Relaxed structures: Pnma SrHfO3(001) on F-43m AlAs(110)

1 cell of SrHfO3(001) on 2 of AlAs(110), with [100] along [001]; the film is strained by −1.6% and −1.9% in the plane and +1.3% along its normal. The learned potential PET-MAD placed the film on the substrate, for up to three pairs of terminations. DFT then relaxed up to 6 Å on each side of the interface, with the rest of the substrate held and the rest of the film rigid, and the same atoms of each slab alone.

The interface (18 Al, 18 As, 14 Hf, 42 O and 14 Sr atoms), relaxed in r2SCAN+rVV10:
106
Lattice="0 5.6672 0 -8.0146 0 0 0 0 50.4" pbc="T T F"
As -6.015 4.08 6.567
As -2.008 4.08 6.567
Al -4.011 5.238 7.246
Al -0.003 5.238 7.246
Al -6.01 2.849 8.689
Al -2.003 2.849 8.689
As -4.008 1.425 8.802
As -0.001 1.425 8.802
As -6.01 4.222 10.765
As -2.003 4.222 10.765
Al -8.013 5.653 10.805
Al -4.006 5.653 10.805
As -4.007 1.417 12.788
As 0 1.417 12.788
Al -6.011 2.834 12.788
Al -2.004 2.834 12.788
Al -4.007 0 14.792
Al 0 0 14.792
As -6.011 4.25 14.792
As -2.004 4.25 14.792
As -4.007 1.417 16.795
As 0 1.417 16.795
Al -6.011 2.834 16.795
Al -2.004 2.834 16.795
As -6.012 4.242 18.81
As -2.004 4.237 18.809
Al -4.006 5.656 18.787
Al -0.002 5.657 18.787
As -4.009 1.409 20.784
As -0.001 1.409 20.784
Al -6.012 2.819 20.817
Al -2.005 2.829 20.827
Al -8.005 5.623 22.739
Al -4.027 5.622 22.738
As -6.013 4.088 22.909
As -2.007 4.141 22.89
O -7.981 0.909 24.237
O -4.059 0.908 24.235
Hf -4.018 2.594 25.367
Hf -0.015 2.594 25.37
Sr -2.015 5.63 25.541
O -2.016 2.463 25.639
Sr -6.022 5.57 25.555
O -6.023 2.525 25.808
O -3.894 4.302 26.54
O -0.137 4.303 26.538
O -3.937 1.434 27.071
O -0.096 1.435 27.075
O -6.023 5.39 28.014
Sr -2.017 2.678 28.223
Sr -6.022 2.51 28.295
Hf -8.006 5.43 28.299
Hf -4.04 5.432 28.298
O -2.016 5.391 28.58
O -7.795 3.828 29.582
O -4.253 3.838 29.591
O -7.718 0.988 29.923
O -4.331 1.002 29.911
O -2.015 2.491 30.778
Hf -4.02 2.578 31.213
Hf -0.013 2.579 31.213
Sr -6.024 5.297 31.194
Sr -2.017 5.53 31.232
O -6.026 2.656 31.646
O -3.708 4.154 32.515
O -0.324 4.169 32.502
O -3.715 1.322 32.83
O -0.319 1.336 32.841
O -6.026 5.481 33.698
Sr -2.017 2.695 34.114
Hf -4.02 5.412 34.132
Hf -0.013 5.413 34.132
Sr -6.023 2.464 34.151
O -2.015 5.333 34.566
O -7.723 3.821 35.42
O -4.327 3.836 35.432
O -4.331 1.002 35.749
O -7.718 0.988 35.761
O -2.015 2.491 36.616
Sr -6.024 5.297 37.032
Hf -4.02 2.578 37.051
Hf -0.013 2.579 37.051
Sr -2.017 5.53 37.07
O -6.026 2.656 37.484
O -0.324 4.169 38.34
O -3.708 4.154 38.353
O -3.715 1.322 38.668
O -0.319 1.336 38.679
O -6.024 5.486 39.569
Sr -6.024 2.44 39.941
Sr -2.021 2.692 39.971
Hf -4.014 5.441 39.997
Hf -0.021 5.443 39.995
O -2.017 5.254 40.418
O -7.766 3.711 41.138
O -4.289 3.714 41.144
O -7.831 0.989 41.623
O -4.211 0.992 41.621
O -2.015 2.398 42.896
Hf -7.974 2.806 42.862
Hf -4.073 2.807 42.865
Sr -2.014 5.552 42.926
Sr -6.022 5.532 43.063
O -6.022 2.347 43.362
O -3.969 4.476 43.823
O -0.056 4.476 43.82

The strained slab of Pnma SrHfO3(001) alone (14 Hf, 42 O and 14 Sr atoms), relaxed in r2SCAN+rVV10:
70
Lattice="0 5.6672 0 -8.0146 0 0 0 0 33.6" pbc="T T F"
O -7.985 0.654 7.112
O -4.069 0.654 7.11
O -2.019 2.781 7.567
Sr -2.019 5.254 7.869
Sr -6.027 5.234 8.004
Hf -3.966 2.318 8.07
Hf -0.072 2.319 8.073
O -6.026 2.706 8.051
O -3.834 4.119 9.32
O -0.205 4.122 9.318
O -3.736 1.399 9.781
O -0.299 1.401 9.786
O -6.027 5.548 10.504
Hf -4.031 5.354 10.943
Hf -0.006 5.352 10.944
Sr -6.024 2.436 10.959
Sr -2.019 2.693 10.991
O -2.019 5.292 11.367
O -7.707 3.799 12.256
O -4.346 3.809 12.264
O -7.721 0.951 12.592
O -4.335 0.965 12.581
O -2.018 2.454 13.447
Hf -4.023 2.541 13.882
Hf -0.016 2.542 13.883
Sr -6.027 5.26 13.863
Sr -2.02 5.493 13.901
O -6.029 2.618 14.315
O -3.712 4.117 15.184
O -0.327 4.132 15.171
O -3.718 1.285 15.499
O -0.322 1.299 15.511
O -6.029 5.444 16.367
Sr -6.026 2.427 16.82
Sr -2.02 2.658 16.783
Hf -4.024 5.375 16.802
Hf -0.016 5.376 16.801
O -2.018 5.296 17.235
O -7.726 3.784 18.089
O -4.33 3.798 18.102
O -7.721 0.951 18.43
O -4.335 0.965 18.419
O -2.018 2.454 19.285
Hf -4.023 2.541 19.72
Hf -0.016 2.542 19.721
Sr -6.027 5.26 19.701
Sr -2.02 5.493 19.739
O -6.029 2.618 20.153
O -3.712 4.117 21.022
O -0.327 4.132 21.009
O -3.718 1.285 21.337
O -0.322 1.299 21.349
O -6.027 5.449 22.239
Sr -6.028 2.403 22.61
Sr -2.024 2.655 22.64
Hf -4.017 5.404 22.666
Hf -0.025 5.406 22.664
O -2.02 5.217 23.087
O -7.769 3.674 23.807
O -4.292 3.677 23.814
O -7.834 0.951 24.292
O -4.214 0.955 24.29
Hf -7.978 2.769 25.531
Hf -4.076 2.769 25.535
O -2.018 2.361 25.565
Sr -2.017 5.514 25.596
Sr -6.025 5.495 25.733
O -6.026 2.31 26.031
O -3.973 4.439 26.492
O -0.059 4.439 26.489

The interface (18 Al, 18 As, 14 Hf, 42 O and 14 Sr atoms), relaxed in r2SCAN+rVV10:
106
Lattice="0 5.6672 0 -8.0146 0 0 0 0 50.4" pbc="T T F"
As -6.015 4.08 6.505
As -2.008 4.08 6.505
Al -4.011 5.238 7.184
Al -0.003 5.238 7.184
Al -6.01 2.849 8.627
Al -2.003 2.849 8.627
As -4.008 1.425 8.74
As -0.001 1.425 8.74
As -6.01 4.222 10.703
As -2.003 4.222 10.703
Al -8.013 5.653 10.743
Al -4.006 5.653 10.743
As -4.007 1.417 12.726
As 0 1.417 12.726
Al -6.011 2.834 12.726
Al -2.004 2.834 12.726
Al -4.007 0 14.729
Al 0 0 14.729
As -6.011 4.25 14.729
As -2.004 4.25 14.729
As -4.007 1.417 16.733
As 0 1.417 16.733
Al -6.011 2.834 16.733
Al -2.004 2.834 16.733
As -1.955 4.249 18.73
As -6.063 4.26 18.72
Al -4.005 5.593 18.679
Al -0.006 0.073 18.81
As -4.016 1.463 20.541
Al -5.994 2.832 20.705
Al -2.032 2.832 20.73
As -0.003 1.377 20.974
Al -4.015 0.236 22.578
As -5.748 4.139 22.729
As -2.276 4.204 22.718
Al -8 5.151 22.749
O -3.997 1.225 24.078
O -7.965 5.188 24.545
Hf -3.926 3.016 25.108
O -1.899 2.845 25.438
Sr -5.889 0.382 25.488
Sr -2.002 0.362 25.498
Hf -7.962 3.298 25.47
O -5.952 3.029 25.668
O -7.988 1.525 26.647
O -3.761 4.579 26.596
O -3.877 1.759 26.804
O -0.16 4.268 27.122
O -5.944 0.083 27.911
Hf -3.976 0.288 28.239
Sr -2.053 3.05 28.152
Sr -5.92 3.171 28.209
Hf -7.921 0.308 28.299
O -1.947 0.311 28.546
O -7.614 1.842 29.575
O -4.239 1.813 29.588
O -7.622 4.693 29.881
O -4.236 4.679 29.869
O -1.919 3.19 30.736
Sr -1.921 0.151 31.19
Sr -5.928 0.384 31.152
Hf -7.931 3.102 31.172
Hf -3.924 3.103 31.171
O -5.93 3.026 31.604
O -3.612 1.527 32.473
O -0.228 1.512 32.46
O -0.223 4.345 32.8
O -3.619 4.359 32.788
O -5.93 0.2 33.656
Hf -7.932 0.268 34.09
Hf -3.925 0.269 34.091
Sr -1.921 2.986 34.072
Sr -5.927 3.217 34.109
O -1.919 0.348 34.524
O -4.231 1.846 35.39
O -7.627 1.86 35.378
O -7.622 4.693 35.719
O -4.236 4.679 35.707
O -1.919 3.19 36.574
Sr -1.921 0.151 37.028
Sr -5.928 0.384 36.99
Hf -7.931 3.102 37.01
Hf -3.924 3.103 37.009
O -5.93 3.026 37.442
O -3.612 1.527 38.311
O -0.228 1.512 38.298
O -0.223 4.345 38.638
O -3.619 4.359 38.626
O -5.933 0.291 39.501
Hf -7.931 0.225 39.948
Hf -3.926 0.292 39.938
Sr -5.895 3.143 39.911
Sr -1.931 3.019 39.961
O -1.923 0.304 40.35
O -7.727 1.973 41.08
O -4.284 4.438 41.271
O -4.134 1.672 41.464
O -7.67 4.729 41.636
O -1.919 3.166 42.733
Hf -7.883 2.888 42.806
Sr -1.906 0.267 42.855
Hf -3.977 3.395 42.876
Sr -5.899 0.33 42.99
O -5.917 3.047 43.304
O -8.008 1.236 43.813
O -3.857 5.037 43.906

The strained slab of Pnma SrHfO3(001) alone (14 Hf, 42 O and 14 Sr atoms), relaxed in r2SCAN+rVV10:
70
Lattice="0 5.6672 0 -8.0146 0 0 0 0 33.6" pbc="T T F"
O -4.001 1.161 7.005
O -7.859 4.926 7.055
O -1.94 3.128 7.587
Sr -1.951 0.182 7.887
Sr -5.952 0.24 8.037
Hf -3.881 2.8 8.021
Hf -7.985 3.286 8.066
O -5.934 3.032 8.163
O -0.184 1.45 9.238
O -3.717 4.54 9.398
O -3.605 1.785 9.652
O -0.135 4.215 9.78
O -5.936 0.206 10.533
Hf -7.938 0.28 10.934
Sr -5.916 3.156 10.925
Hf -3.931 0.228 10.951
Sr -1.934 3.04 10.973
O -1.925 0.224 11.367
O -7.659 1.849 12.211
O -4.265 1.777 12.314
O -7.628 4.666 12.576
O -4.242 4.651 12.564
O -1.926 3.163 13.431
Sr -5.935 0.357 13.847
Sr -1.927 0.124 13.885
Hf -7.938 3.075 13.866
Hf -3.93 3.076 13.866
O -5.936 2.998 14.299
O -3.619 1.499 15.168
O -0.234 1.485 15.155
O -3.625 4.332 15.483
O -0.229 4.318 15.494
O -5.937 0.173 16.351
Hf -7.938 0.241 16.785
Hf -3.931 0.242 16.785
Sr -1.928 2.959 16.766
Sr -5.933 3.19 16.804
O -1.926 0.321 17.219
O -7.633 1.833 18.073
O -4.237 1.818 18.085
O -7.628 4.666 18.414
O -4.242 4.651 18.402
O -1.926 3.163 19.269
Sr -1.927 0.124 19.723
Sr -5.935 0.357 19.685
Hf -7.938 3.075 19.704
Hf -3.93 3.076 19.704
O -5.936 2.998 20.137
O -3.619 1.499 21.006
O -0.234 1.485 20.993
O -3.625 4.332 21.321
O -0.229 4.318 21.332
O -5.939 0.264 22.196
Hf -7.938 0.198 22.642
Hf -3.932 0.265 22.632
Sr -5.902 3.116 22.606
Sr -1.938 2.992 22.656
O -1.929 0.277 23.045
O -7.734 1.946 23.775
O -4.29 4.41 23.966
O -4.14 1.645 24.158
O -7.676 4.701 24.33
O -1.926 3.138 25.427
Sr -1.912 0.239 25.55
Hf -7.89 2.861 25.501
Hf -3.983 3.368 25.571
Sr -5.906 0.303 25.684
O -5.923 3.02 25.998
O 0 1.208 26.508
O -3.864 5.009 26.601
